Relaxed structures: Fm-3m Co(110) on F-43m CdSe(110)

3 cells of Co(110) on 1 of CdSe(110), with [1-1-2] along [1-10]; the film is strained by +0.7% and +0.7% in the plane and −0.8% along its normal. The learned potential PET-MAD placed the film on the substrate, for up to three pairs of terminations. DFT then relaxed up to 6 Å on each side of the interface, with the rest of the substrate held and the rest of the film rigid, and the same atoms of each slab alone.

The interface (Cd11Co30Se11), relaxed in r2SCAN+rVV10:
52
Lattice="4.3211 0 0 0 6.1109 0 0 0 48" pbc="T T F"
Se 2.166 1.693 6.803
Cd 0.005 0.479 7.535
Cd 2.165 3.071 9.028
Se 0.004 4.598 9.197
Se 2.165 1.574 11.265
Cd 0.005 0.041 11.354
Cd 2.161 3.055 13.46
Se 0 4.583 13.46
Cd 0 0 15.62
Se 2.161 1.528 15.62
Cd 2.161 3.055 17.781
Se 0 4.583 17.781
Cd 0 0 19.941
Se 2.161 1.528 19.941
Cd 2.161 3.055 22.102
Se 0 4.583 22.102
Cd 0.003 0.083 24.163
Se 2.163 1.56 24.255
Se 4.294 4.637 26.265
Cd 2.143 3.139 26.354
Cd 0.255 5.642 28.64
Se 1.882 1.995 28.761
Co 4.01 1.867 30.179
Co 1.234 3.847 30.292
Co 2.486 5.979 30.26
Co 3.339 3.908 31.373
Co 0.357 5.917 31.364
Co 1.851 1.853 31.465
Co 4.01 1.855 32.62
Co 1.143 3.894 32.668
Co 2.547 5.925 32.656
Co 1.845 1.852 33.874
Co 3.292 3.89 33.852
Co 0.395 5.929 33.853
Co 4.003 1.852 35.096
Co 1.122 3.89 35.106
Co 2.563 5.925 35.103
Co 1.842 1.851 36.342
Co 3.282 3.888 36.342
Co 0.402 5.925 36.342
Co 4.003 1.851 37.571
Co 1.122 3.888 37.571
Co 2.562 5.925 37.571
Co 1.842 1.851 38.799
Co 3.282 3.888 38.799
Co 0.402 5.925 38.799
Co 4.003 1.851 40.027
Co 1.122 3.888 40.027
Co 2.562 5.925 40.027
Co 1.842 1.851 41.255
Co 3.282 3.888 41.255
Co 0.402 5.925 41.255

The strained slab of Fm-3m Co(110) alone (Co30), relaxed in r2SCAN+rVV10:
30
Lattice="4.3211 0 0 0 6.1109 0 0 0 25.6" pbc="T T F"
Co 3.998 1.852 7.396
Co 1.118 3.889 7.396
Co 2.558 5.926 7.396
Co 1.837 1.851 8.446
Co 3.278 3.888 8.446
Co 0.397 5.925 8.446
Co 3.998 1.851 9.71
Co 1.117 3.888 9.71
Co 2.558 5.925 9.71
Co 1.838 1.851 10.932
Co 3.278 3.888 10.932
Co 0.397 5.925 10.932
Co 3.998 1.851 12.175
Co 1.117 3.888 12.175
Co 2.558 5.925 12.175
Co 1.838 1.851 13.414
Co 3.278 3.888 13.414
Co 0.397 5.925 13.414
Co 3.998 1.851 14.642
Co 1.117 3.888 14.642
Co 2.558 5.925 14.642
Co 1.838 1.851 15.87
Co 3.278 3.888 15.87
Co 0.397 5.925 15.87
Co 3.998 1.851 17.099
Co 1.117 3.888 17.099
Co 2.558 5.925 17.099
Co 1.838 1.851 18.327
Co 3.278 3.888 18.327
Co 0.397 5.925 18.327
